Relaxed point defects in Sr4Sc2O6Te (I4/mmm)

Each is one defect in a periodic cell, named by the atoms that it adds and removes. Nearby atoms may have rearranged, and its site needn't be the most stable one. Unless it was free, the lattice is the bulk crystal's, which may come from another functional.

Te in place of one Sc atom (O54Sc17Sr36Te10, charge +1), loosely relaxed in r2SCAN+rVV10:
117
Lattice="12.2481 0 0 0 12.2481 0 6.1241 6.1241 13.4718" pbc="T T T"
Te 4.081 4.075 0.014
Te 8.167 4.073 0.011
Te 12.25 4.059 0.018
Te 4.08 8.171 0.011
Te 8.173 8.179 0.015
Te 12.244 8.193 0.016
Te 4.065 12.249 0.016
Te 8.187 12.245 0.019
Sr 2.064 2.066 1.832
Sr 6.123 2.051 1.85
Sr 10.184 2.066 1.832
Sr 2.05 6.122 1.85
Sr 10.2 6.122 1.85
Sr 2.066 10.182 1.832
Sr 10.183 10.181 1.831
Sr 6.125 6.124 1.869
Sr 6.122 10.199 1.85
O 12.249 6.123 3.329
O 6.122 12.249 3.329
O 4.062 2.032 3.377
O 8.185 2.032 3.382
O 2.031 4.062 3.384
O 6.125 4.081 3.425
O 10.217 4.062 3.379
O 4.081 6.124 3.426
O 8.168 6.125 3.425
O 2.032 8.185 3.378
O 6.124 8.168 3.424
O 10.217 8.184 3.381
O 4.062 10.217 3.383
O 8.185 10.217 3.376
Te 12.246 12.246 3.543
O 12.247 2.053 3.629
O 12.247 10.193 3.626
O 2.052 12.247 3.624
O 10.193 12.247 3.628
Sc 4.083 4.082 3.713
Sc 8.166 4.083 3.713
Sc 12.248 4.132 3.734
Sc 12.249 8.114 3.732
Sc 4.083 8.165 3.714
Sc 8.166 8.166 3.714
Sc 4.132 12.249 3.733
Sc 8.113 12.249 3.732
Sr 6.125 6.125 5.379
Sr 10.228 6.122 5.409
Sr 14.27 6.126 5.409
Sr 10.143 10.148 5.371
Sr 14.348 10.144 5.371
Sr 6.127 10.226 5.409
Sr 6.122 14.271 5.409
Sr 14.355 14.346 5.371
Sr 10.147 14.353 5.371
O 12.249 12.245 5.457
O 4.045 4.035 5.688
O 8.211 4.045 5.688
O 12.24 4.253 5.697
O 12.256 7.997 5.696
O 4.037 8.205 5.688
O 8.204 8.213 5.689
O 7.997 12.24 5.696
O 4.247 12.256 5.697
O 10.29 10.283 7.743
O 14.214 10.288 7.743
O 10.284 14.207 7.743
O 14.209 14.215 7.744
O 6.128 6.127 7.785
O 10.163 6.134 7.774
O 14.335 6.117 7.775
O 6.118 10.165 7.774
O 6.133 14.331 7.775
Sr 12.247 12.247 7.994
Sr 4.108 4.111 8.092
Sr 8.139 4.109 8.092
Sr 12.25 4.089 8.087
Sr 4.111 8.141 8.092
Sr 8.141 8.14 8.092
Sr 12.245 8.159 8.087
Sr 4.089 12.245 8.087
Sr 8.157 12.25 8.087
Sc 10.205 6.125 9.739
Sc 14.294 6.124 9.74
Sc 6.124 10.205 9.739
Sc 10.222 10.221 9.723
Sc 14.275 10.221 9.724
Sc 6.125 14.293 9.741
Sc 10.221 14.274 9.723
Sc 14.275 14.275 9.724
Sc 6.127 6.126 9.789
O 12.249 6.124 10.047
O 10.213 8.175 10.031
O 14.285 8.174 10.026
O 8.175 10.213 10.025
O 16.322 10.213 10.03
O 6.124 12.248 10.047
O 8.175 14.283 10.031
O 16.323 14.284 10.027
O 10.213 16.322 10.025
O 14.285 16.322 10.032
O 8.171 6.125 10.057
O 16.329 6.125 10.058
O 6.125 8.171 10.056
O 12.249 10.209 10.078
O 10.21 12.247 10.078
O 14.287 12.248 10.077
O 12.248 14.286 10.077
O 6.126 16.328 10.056
Sr 8.176 8.178 11.574
Sr 12.248 8.172 11.584
Sr 16.324 8.178 11.574
Sr 8.171 12.247 11.584
Sr 12.249 12.248 11.59
Sr 16.327 12.247 11.584
Sr 8.177 16.322 11.573
Sr 12.247 16.325 11.583
Sr 16.324 16.322 11.574
Te 6.122 6.121 13.336

Te in place of one Sc atom (O54Sc17Sr36Te10, charge -1), loosely relaxed in r2SCAN+rVV10:
117
Lattice="12.2481 0 0 0 12.2481 0 6.1241 6.1241 13.4718" pbc="T T T"
Te 4.094 0.004 0.01
Te 0.013 4.046 0.028
Te 8.202 4.072 0.006
Te 8.217 12.244 0.005
Sr 6.152 2.061 1.836
Sr 2.053 6.103 1.833
Sr 6.149 6.109 1.84
Sr 2.075 10.191 1.814
Sr 6.15 10.174 1.834
Sr 2.043 2.009 1.876
Sr 10.238 6.112 1.851
Sr 10.212 10.202 1.896
Sr 10.246 1.988 1.965
O 6.133 12.246 3.182
O 4.099 2.039 3.341
O 8.191 6.118 3.295
O 12.283 6.144 3.297
O 2.07 8.167 3.315
O 12.296 10.135 3.328
O 2.043 4.054 3.386
O 6.145 4.086 3.393
O 10.248 4.076 3.394
O 4.092 6.108 3.389
O 6.138 8.132 3.369
O 10.231 8.154 3.432
O 4.116 10.194 3.393
O 8.152 10.184 3.428
O 8.177 2.039 3.469
O 2.156 12.23 3.481
O 10.125 12.207 3.583
Sc 4.104 4.086 3.677
Sc 8.194 4.1 3.702
Sc 4.107 8.139 3.667
Sc 8.181 8.14 3.708
Sc 12.275 8.128 3.708
Sc 4.175 12.239 3.667
Te 12.285 12.238 3.687
Sc 12.267 4.174 3.827
Sc 8.076 12.23 3.76
O 12.288 2.127 3.967
Sr 14.395 10.036 5.331
Sr 6.221 6.119 5.38
Sr 10.162 6.112 5.448
Sr 14.301 6.172 5.408
Sr 6.102 10.199 5.389
Sr 6.091 14.254 5.394
Sr 14.511 14.35 5.352
Sr 10.193 10.249 5.487
Sr 10.153 14.279 5.499
O 3.996 8.195 5.648
O 4.25 12.33 5.649
O 4.058 3.979 5.659
O 8.169 4.306 5.666
O 8.089 7.991 5.673
O 12.454 8.18 5.676
O 7.646 12.204 5.668
O 12.276 4.545 5.75
O 10.513 12.263 6.638
O 6.028 9.994 7.739
O 14.327 10.411 7.704
O 14.203 14.099 7.697
O 6.231 14.519 7.735
O 6.016 6.117 7.803
O 14.453 6.13 7.77
O 10.14 9.611 7.813
O 10.134 14.874 7.838
O 10.263 6.184 7.855
Sr 8.437 12.303 7.927
Sr 4.045 12.199 8.043
Sr 8.144 4.134 8.078
Sr 4.187 4.169 8.068
Sr 12.171 4.179 8.09
Sr 4.17 8.098 8.063
Sr 8.161 8.102 8.08
Sr 12.17 8.093 8.07
Sr 12.297 12.253 8.079
Sc 14.332 6.126 9.726
Sc 10.211 10.12 9.705
Sc 6.14 10.195 9.681
Sc 14.304 10.218 9.681
Sc 6.162 14.292 9.678
Sc 14.295 14.276 9.669
Sc 10.22 14.38 9.734
Sc 6.123 6.125 9.822
Sc 10.219 6.137 9.844
O 10.24 12.245 9.894
O 16.345 14.274 9.942
O 8.171 6.127 10.023
O 14.315 8.183 10.001
O 8.177 10.189 10.035
O 12.263 10.193 10
O 16.339 10.221 10.038
O 6.13 12.243 9.971
O 12.261 14.296 10.038
O 14.314 16.312 9.998
O 12.292 6.128 10.054
O 16.337 6.119 10.116
O 6.125 8.169 10.086
O 14.305 12.248 10.112
O 8.191 14.296 10.075
O 6.128 16.323 10.079
O 10.237 8.141 10.278
O 10.245 16.372 10.263
Sr 8.184 12.24 11.497
Sr 12.251 12.244 11.538
Sr 16.351 12.25 11.543
Sr 8.158 8.178 11.612
Sr 12.306 8.175 11.596
Sr 16.338 8.189 11.583
Sr 8.164 16.316 11.601
Sr 12.31 16.327 11.598
Sr 16.338 16.293 11.561
Te 6.127 6.101 13.3
Te 6.132 14.27 13.435
Te 10.229 14.264 13.45
Te 10.215 10.207 13.469
Te 14.328 14.289 13.452

Te in place of one Sc atom (O54Sc17Sr36Te10, charge -3, atomic moments summing to 0.7 μB), relaxed in r2SCAN+rVV10:
117
Lattice="12.2481 0 0 0 12.2481 0 6.1241 6.1241 13.4718" pbc="T T T"
Te 4.063 12.246 0.036
Te 8.196 12.246 0.006
Sr 6.138 2.073 1.834
Sr 2.068 6.128 1.799
Sr 6.149 6.127 1.814
Sr 10.184 6.125 1.833
Sr 6.139 10.182 1.827
Sr 1.991 2.035 1.919
Sr 1.981 10.239 1.912
Sr 10.234 2.02 1.962
Sr 10.227 10.242 1.959
O 12.262 6.13 3.134
O 6.11 12.251 3.137
O 6.129 4.096 3.316
O 4.109 6.13 3.286
O 8.145 6.128 3.307
O 6.13 8.162 3.324
O 4.089 2.058 3.406
O 8.137 2.059 3.441
O 2.062 4.124 3.403
O 10.196 4.137 3.423
O 2.061 8.146 3.376
O 10.198 8.126 3.406
O 4.08 10.199 3.38
O 8.132 10.197 3.449
O 12.269 2.221 3.462
O 12.257 10.056 3.491
O 10.068 12.244 3.531
O 2.134 12.27 3.642
Sc 4.107 4.12 3.674
Sc 8.157 4.109 3.732
Sc 4.108 8.139 3.662
Sc 8.159 8.148 3.724
Sc 12.252 8.061 3.723
Sc 4.165 12.248 3.698
Te 12.253 12.26 3.734
Sc 12.25 4.206 3.75
Sc 8.044 12.253 3.78
Sr 6.146 6.128 5.406
Sr 14.323 6.133 5.412
Sr 14.419 10.089 5.376
Sr 6.084 10.208 5.404
Sr 6.087 14.315 5.412
Sr 14.431 14.369 5.403
Sr 10.195 6.147 5.458
Sr 10.246 10.203 5.508
Sr 10.248 14.242 5.514
O 4.15 4.195 5.648
O 4.13 8.091 5.637
O 8.017 4.262 5.687
O 12.288 4.499 5.692
O 12.303 7.834 5.671
O 8.082 7.988 5.682
O 4.331 12.227 5.661
O 7.511 12.268 5.66
O 10.238 12.218 6.686
O 14.836 14.393 7.745
O 6.12 6.138 7.825
O 14.42 6.18 7.787
O 10.185 9.519 7.818
O 14.532 9.907 7.75
O 6.123 10.031 7.768
O 6.075 14.393 7.801
O 10.077 14.912 7.821
O 10.185 6.073 7.859
Sr 8.248 12.286 7.935
Sr 12.138 4.177 8.044
Sr 12.302 8.116 8.037
Sr 12.147 12.222 7.956
Sr 4.173 12.324 8.04
Sr 4.174 4.117 8.062
Sr 8.142 4.186 8.078
Sr 4.138 8.127 8.053
Sr 8.137 8.093 8.073
Sc 14.379 14.308 9.648
Sc 14.338 6.124 9.746
Sc 10.226 10.099 9.681
Sc 6.154 10.188 9.722
Sc 14.358 10.171 9.677
Sc 10.214 14.378 9.694
Sc 6.134 6.133 9.826
Sc 10.223 6.135 9.84
Sc 6.155 14.304 9.767
O 10.239 12.243 9.884
O 14.347 12.243 9.946
O 12.296 14.309 9.896
O 12.289 6.12 10.048
O 8.199 10.184 10.037
O 12.289 10.185 9.957
O 6.15 12.241 10.006
O 8.184 6.125 10.077
O 16.352 6.123 10.098
O 6.146 8.169 10.101
O 14.325 8.154 10.134
O 16.372 10.202 10.096
O 8.193 14.301 10.079
O 6.145 16.333 10.081
O 14.337 16.328 10.061
O 16.379 14.278 10.177
O 10.243 8.135 10.291
O 10.251 16.362 10.265
Sr 12.279 12.249 11.436
Sr 8.222 12.233 11.498
Sr 8.172 8.176 11.624
Sr 12.306 8.172 11.601
Sr 16.352 8.176 11.607
Sr 16.357 12.233 11.564
Sr 8.179 16.327 11.62
Sr 12.317 16.319 11.576
Sr 16.349 16.321 11.609
Te 6.135 6.127 13.311
Te 6.146 10.201 13.442
Te 10.219 10.213 13.43
Te 14.315 10.207 13.43
Te 6.148 14.294 13.447
Te 10.225 14.285 13.412
Te 14.311 14.293 13.433

Te in place of one Sc atom (O54Sc17Sr36Te10, charge -2, atomic moments summing to 0.3 μB), loosely relaxed in r2SCAN+rVV10:
117
Lattice="12.2481 0 0 0 12.2481 0 6.1241 6.1241 13.4718" pbc="T T T"
Te 8.202 0.007 0.007
Te 0.01 4.049 0.019
Te 4.087 12.249 0.025
Sr 6.142 2.068 1.837
Sr 2.057 6.111 1.82
Sr 6.149 6.119 1.829
Sr 10.21 6.11 1.843
Sr 2.05 10.201 1.819
Sr 6.149 10.174 1.825
Sr 2.001 2.01 1.928
Sr 10.204 10.226 1.897
Sr 10.24 1.995 1.972
O 12.268 6.133 3.236
O 6.117 12.246 3.157
O 6.137 4.095 3.336
O 4.096 6.127 3.338
O 8.174 6.118 3.319
O 2.065 8.162 3.336
O 12.288 10.113 3.338
O 4.104 10.188 3.345
O 4.087 2.043 3.414
O 8.153 2.048 3.443
O 2.048 4.085 3.407
O 10.225 4.095 3.422
O 6.135 8.139 3.373
O 10.214 8.154 3.374
O 8.138 10.193 3.436
O 2.138 12.211 3.505
O 10.088 12.226 3.541
Te 12.265 12.232 3.643
Sc 4.105 4.109 3.681
Sc 8.175 4.095 3.73
Sc 4.105 8.146 3.668
Sc 8.172 8.144 3.709
Sc 12.261 8.112 3.672
Sc 4.163 12.232 3.673
O 12.286 2.132 3.804
Sc 12.257 4.178 3.81
Sc 8.056 12.244 3.772
Sr 14.406 10.105 5.333
Sr 6.169 6.096 5.394
Sr 10.196 6.164 5.446
Sr 14.309 6.173 5.404
Sr 6.081 10.212 5.394
Sr 6.101 14.303 5.405
Sr 14.456 14.36 5.415
Sr 10.18 10.153 5.485
Sr 10.256 14.191 5.531
O 12.329 8.09 5.644
O 4.021 8.219 5.648
O 4.267 12.191 5.648
O 4.16 4.164 5.651
O 8.026 4.268 5.685
O 12.291 4.583 5.726
O 8.17 8.023 5.673
O 7.568 12.253 5.667
O 10.349 12.159 6.67
O 6.155 9.985 7.746
O 14.169 10.132 7.708
O 6.085 6.198 7.811
O 14.42 6.211 7.776
O 10.214 9.559 7.837
O 6.041 14.377 7.787
O 14.816 14.395 7.764
O 10.068 14.884 7.821
O 10.203 6.098 7.852
Sr 8.328 12.255 7.939
Sr 12.285 8.114 8.05
Sr 12.206 12.143 8.03
Sr 4.16 12.355 8.042
Sr 4.17 4.108 8.062
Sr 8.158 4.18 8.082
Sr 12.135 4.176 8.061
Sr 4.15 8.109 8.06
Sr 8.152 8.1 8.073
Sc 14.335 6.13 9.734
Sc 10.225 10.097 9.719
Sc 6.153 10.187 9.691
Sc 14.309 10.197 9.672
Sc 14.368 14.311 9.669
Sc 10.22 14.368 9.7
Sc 6.131 6.139 9.817
Sc 10.223 6.139 9.839
Sc 6.154 14.293 9.751
O 10.238 12.241 9.89
O 12.291 14.303 9.913
O 12.29 6.122 10.043
O 8.194 10.182 10.043
O 16.347 10.203 9.986
O 6.143 12.231 10.008
O 14.326 12.251 9.999
O 6.144 16.334 10.046
O 8.18 6.128 10.052
O 16.347 6.135 10.093
O 6.134 8.176 10.112
O 14.316 8.173 10.078
O 12.269 10.193 10.055
O 8.192 14.295 10.069
O 14.333 16.335 10.058
O 16.378 14.272 10.173
O 10.25 16.362 10.246
O 10.238 8.132 10.301
Sr 8.208 12.23 11.505
Sr 12.266 12.257 11.491
Sr 8.161 8.173 11.629
Sr 12.307 8.169 11.613
Sr 16.341 8.188 11.591
Sr 16.352 12.221 11.556
Sr 8.176 16.322 11.599
Sr 12.314 16.323 11.58
Sr 16.351 16.319 11.594
Te 6.134 6.109 13.29
Te 6.148 14.269 13.438
Te 10.234 14.271 13.419
Te 14.307 14.28 13.449
Te 10.215 10.208 13.468
Te 14.318 10.204 13.453

Te in place of one Sc atom (O54Sc17Sr36Te10, charge -4, atomic moments summing to 0.7 μB), relaxed in r2SCAN+rVV10:
117
Lattice="12.2481 0 0 0 12.2481 0 6.1241 6.1241 13.4718" pbc="T T T"
Sr 6.108 2.053 1.84
Sr 2.05 6.125 1.779
Sr 6.172 6.127 1.771
Sr 10.187 6.121 1.838
Sr 6.108 10.194 1.842
Sr 1.933 1.994 1.942
Sr 1.933 10.255 1.937
Sr 10.276 1.927 2.019
Sr 10.278 10.322 2.016
O 12.249 6.123 3.135
O 6.051 12.25 3.126
O 4.144 6.128 3.189
O 8.14 6.123 3.249
O 2.182 12.246 3.184
O 12.231 2.285 3.256
O 6.134 4.114 3.261
O 6.136 8.135 3.273
O 12.235 9.975 3.266
O 2.094 4.18 3.363
O 2.091 8.071 3.367
O 4.112 2.09 3.496
O 8.084 2.078 3.467
O 10.176 4.183 3.533
O 10.176 8.076 3.493
O 4.111 10.161 3.472
O 8.08 10.174 3.484
O 9.989 12.247 3.479
Sc 4.135 4.15 3.621
Sc 4.135 8.108 3.623
Sc 8.14 4.111 3.726
Sc 12.253 4.167 3.717
Sc 8.144 8.138 3.723
Sc 12.25 8.084 3.701
Sc 4.077 12.249 3.74
Sc 8.034 12.25 3.731
Te 12.828 12.266 5.25
Sr 14.463 2.538 5.418
Sr 6.119 6.128 5.399
Sr 10.063 6.137 5.404
Sr 14.348 6.134 5.385
Sr 14.448 9.737 5.401
Sr 6.072 10.261 5.377
Sr 10.316 10.361 5.383
Sr 10.282 14.13 5.392
Sr 6.077 14.252 5.377
O 4.125 4.288 5.626
O 4.122 7.991 5.628
O 12.529 4.268 5.699
O 8 4.355 5.68
O 8.051 7.856 5.673
O 12.486 7.983 5.685
O 4.429 12.226 5.695
O 7.59 12.265 5.658
O 10.3 12.246 6.823
O 6.149 9.942 7.748
O 6.064 6.136 7.831
O 10.257 6.102 7.831
O 14.405 6.147 7.812
O 10.178 9.547 7.77
O 14.503 9.882 7.783
O 6 14.487 7.761
O 14.657 14.51 7.789
O 10.164 14.971 7.751
Sr 8.244 12.211 7.939
Sr 8.145 4.166 8.049
Sr 12.186 4.209 8.046
Sr 8.126 8.109 8.039
Sr 12.243 8.079 8.043
Sr 4.018 12.35 7.997
Sr 4.169 4.16 8.067
Sr 4.157 8.095 8.064
Sr 12.179 12.22 8.232
Sc 10.202 14.396 9.625
Sc 10.205 10.09 9.654
Sc 14.348 10.143 9.708
Sc 6.134 10.183 9.698
Sc 6.125 14.311 9.714
Sc 14.352 14.349 9.714
Sc 6.132 6.13 9.817
Sc 10.215 6.13 9.826
Sc 14.33 6.128 9.78
O 6.124 12.246 9.913
O 10.226 12.247 9.917
O 14.315 12.245 9.929
O 12.269 14.302 9.913
O 8.177 6.123 10.038
O 12.276 6.123 10.035
O 8.185 10.192 10
O 12.267 10.191 9.954
O 8.18 14.306 9.969
O 16.351 6.124 10.115
O 6.139 8.162 10.114
O 16.361 10.19 10.081
O 16.359 14.291 10.145
O 6.137 16.338 10.093
O 14.315 16.348 10.139
O 10.23 8.137 10.248
O 14.313 8.147 10.17
O 10.229 16.355 10.23
Sr 8.2 12.249 11.464
Sr 12.248 12.248 11.514
Sr 16.355 12.235 11.539
Sr 8.167 8.18 11.622
Sr 12.281 8.164 11.61
Sr 16.357 8.172 11.638
Sr 8.171 16.317 11.611
Sr 12.276 16.33 11.597
Sr 16.354 16.325 11.641
Te 6.135 6.123 13.356
Te 10.2 6.121 13.402
Te 6.148 10.227 13.361
Te 10.216 10.214 13.398
Te 14.311 10.203 13.409
Te 6.149 14.264 13.358
Te 10.211 14.278 13.389
Te 14.306 14.291 13.405
Te 14.296 6.123 13.459

Sr in place of one O atom (O53Sc18Sr37Te9, charge +2), relaxed in r2SCAN+rVV10:
117
Lattice="12.2481 0 0 0 12.2481 0 6.1241 6.1241 13.4718" pbc="T T T"
Te 4.091 12.248 0.006
Te 8.191 12.249 0.044
Te 12.246 12.246 0.035
Sr 10.223 2.083 1.811
Sr 2.13 6.124 1.814
Sr 6.093 6.123 1.819
Sr 10.218 6.125 1.777
Sr 10.222 10.166 1.811
Sr 2.054 1.996 1.884
Sr 6.151 2 1.875
Sr 6.15 10.245 1.878
Sr 2.055 10.252 1.886
O 12.327 6.127 3.221
O 10.227 4.151 3.304
O 8.134 6.125 3.26
O 10.227 8.101 3.304
O 4.102 2.028 3.4
O 8.267 2.024 3.425
O 12.195 2.028 3.42
O 2.086 4.061 3.369
O 6.131 4.058 3.359
O 4.109 6.123 3.445
O 2.086 8.188 3.369
O 6.131 8.188 3.36
O 4.102 10.219 3.402
O 8.266 10.226 3.425
O 12.194 10.224 3.419
O 6.162 12.248 3.429
O 2.04 12.249 3.537
Sc 8.141 4.114 3.611
Sc 12.316 4.129 3.582
Sc 8.141 8.136 3.609
Sc 12.316 8.125 3.583
Sc 4.117 4.075 3.724
Sc 4.117 8.171 3.724
Sc 4.114 12.249 3.734
Sc 8.181 12.248 3.886
Sc 12.249 12.25 3.859
O 10.231 12.251 4.226
Sr 10.258 2.544 5.193
Sr 10.257 9.706 5.193
Sr 10.223 6.126 5.314
Sr 6.217 6.124 5.362
Sr 14.238 6.125 5.351
Sr 6.067 10.245 5.447
Sr 14.45 10.155 5.404
Sr 6.068 14.253 5.446
Sr 14.447 14.344 5.405
O 8.219 4.224 5.599
O 12.223 4.243 5.575
O 8.221 8.026 5.598
O 12.223 8.007 5.577
O 4.109 3.976 5.702
O 4.107 8.27 5.702
O 4.177 12.247 5.713
O 7.834 12.247 5.864
Sr 10.108 12.247 6.786
O 10.171 9.914 7.615
O 10.17 14.578 7.614
O 10.215 6.124 7.748
O 14.17 6.122 7.74
O 6.232 6.126 7.755
O 14.444 10.263 7.844
O 14.444 14.234 7.846
O 5.997 10.244 7.886
O 5.998 14.25 7.886
Sr 8.199 4.157 8.026
Sr 12.228 4.16 8.013
Sr 8.198 8.092 8.026
Sr 12.229 8.088 8.014
Sr 4.11 4.03 8.097
Sr 4.112 8.215 8.097
Sr 4.076 12.248 8.139
Sr 7.607 12.247 8.284
Sr 12.741 12.248 8.259
O 10.22 12.248 9.376
Sc 10.203 10.194 9.594
Sc 10.203 14.302 9.594
Sc 6.144 6.123 9.731
Sc 10.213 6.124 9.733
Sc 14.277 6.123 9.711
Sc 14.332 10.155 9.837
Sc 14.332 14.342 9.84
Sc 6.088 10.151 9.885
Sc 6.089 14.343 9.885
O 16.331 6.123 9.985
O 10.209 8.173 10.02
O 8.176 10.268 10.046
O 12.245 10.265 10.003
O 8.176 14.228 10.048
O 12.244 14.234 10.005
O 10.209 16.323 10.021
O 8.183 6.124 10.058
O 12.24 6.124 10.061
O 6.139 8.141 10.1
O 14.274 8.145 10.072
O 14.349 12.248 10.121
O 6.14 16.353 10.1
O 14.274 16.351 10.076
O 16.33 10.152 10.211
O 6.057 12.247 10.169
O 16.33 14.343 10.212
Sr 16.325 8.097 11.625
Sr 8.207 8.162 11.587
Sr 12.22 8.167 11.573
Sr 8.156 12.247 11.631
Sr 12.273 12.249 11.606
Sr 8.207 16.336 11.589
Sr 12.219 16.332 11.577
Sr 16.326 16.399 11.628
Sr 16.323 12.247 11.674
Te 10.22 10.209 13.404
Te 10.216 14.286 13.412
Te 6.16 10.177 13.464
Te 14.278 10.18 13.45
Te 6.161 14.32 13.467
Te 14.282 14.315 13.455

Sr in place of one O atom (O53Sc18Sr37Te9, charge +4), loosely relaxed in r2SCAN+rVV10:
117
Lattice="12.2481 0 0 0 12.2481 0 6.1241 6.1241 13.4718" pbc="T T T"
Te 4.063 12.253 0.027
Te 8.209 12.25 0.049
Te 12.245 12.25 0.287
Sr 10.188 2.213 1.71
Sr 10.188 10.033 1.711
Sr 2.118 2.112 1.811
Sr 2.152 6.125 1.791
Sr 6.115 6.125 1.825
Sr 10.215 6.123 1.761
Sr 2.119 10.138 1.812
Sr 6.156 1.975 1.878
Sr 6.156 10.274 1.88
O 12.34 6.124 3.21
O 12.197 2.049 3.331
O 2.106 4.083 3.337
O 10.237 4.179 3.309
O 8.12 6.123 3.301
O 10.237 8.067 3.31
O 2.106 8.168 3.336
O 12.196 10.2 3.332
O 4.063 2.004 3.396
O 8.376 1.987 3.433
O 6.152 4.006 3.373
O 6.152 8.244 3.374
O 4.064 10.247 3.398
O 8.376 10.26 3.432
O 4.164 6.125 3.461
O 6.201 12.249 3.468
Sc 12.244 12.249 3.452
Sc 8.154 4.104 3.623
Sc 12.328 4.141 3.555
Sc 8.154 8.142 3.621
Sc 12.328 8.107 3.554
Sc 4.14 4.077 3.708
Sc 4.139 8.174 3.707
Sc 4.095 12.25 3.815
Sc 8.197 12.248 3.907
O 1.929 12.249 3.964
O 10.527 12.247 4.569
Sr 10.288 2.549 5.177
Sr 10.287 9.698 5.178
Sr 10.197 6.124 5.308
Sr 14.284 6.125 5.341
Sr 6.236 6.125 5.358
Sr 14.404 10.023 5.37
Sr 14.407 14.473 5.371
Sr 6.058 10.251 5.472
Sr 6.057 14.248 5.471
O 8.252 4.211 5.608
O 12.309 4.156 5.557
O 8.251 8.037 5.606
O 12.31 8.092 5.556
O 4.068 3.957 5.683
O 4.066 8.289 5.683
O 4.35 12.25 5.756
O 7.842 12.247 5.877
Sr 9.989 12.247 6.874
O 10.329 9.956 7.612
O 10.331 14.538 7.61
O 10.221 6.125 7.731
O 14.269 6.118 7.733
O 6.13 6.124 7.754
O 14.254 10.354 7.788
O 14.255 14.147 7.79
O 6.02 10.181 7.894
O 6.021 14.314 7.893
Sr 8.193 4.131 8.035
Sr 12.233 4.149 8.009
Sr 8.194 8.117 8.035
Sr 12.232 8.1 8.01
Sr 4.122 4.102 8.085
Sr 4.125 8.145 8.085
Sr 4.015 12.248 8.137
Sr 7.516 12.247 8.308
Sr 12.637 12.25 8.35
O 10.152 12.248 9.419
Sc 10.207 10.189 9.614
Sc 10.208 14.308 9.613
Sc 6.131 6.122 9.731
Sc 10.211 6.124 9.711
Sc 14.27 6.124 9.706
Sc 14.294 10.159 9.8
Sc 14.293 14.339 9.803
Sc 6.065 10.132 9.893
Sc 6.065 14.362 9.892
O 8.168 6.123 10.041
O 12.234 6.125 10.04
O 16.322 6.123 10.041
O 10.2 8.171 10.011
O 14.249 8.155 10.033
O 8.161 10.243 10.015
O 8.162 14.253 10.013
O 10.201 16.325 10.009
O 14.248 16.342 10.039
O 16.292 10.154 10.145
O 12.223 10.291 10.064
O 14.306 12.249 10.11
O 12.223 14.206 10.066
O 16.292 14.343 10.144
O 6.118 8.124 10.157
O 6.021 12.248 10.154
O 6.118 16.37 10.158
Sr 16.295 8.109 11.612
Sr 8.207 8.161 11.574
Sr 12.214 8.161 11.575
Sr 8.168 12.249 11.597
Sr 16.291 12.248 11.65
Sr 8.207 16.335 11.575
Sr 12.212 16.338 11.578
Sr 16.295 16.386 11.612
Sr 12.273 12.248 11.672
Te 6.165 10.197 13.415
Te 10.221 10.206 13.416
Te 6.162 14.295 13.419
Te 10.225 14.281 13.421
Te 14.266 10.191 13.457
Te 14.267 14.303 13.459
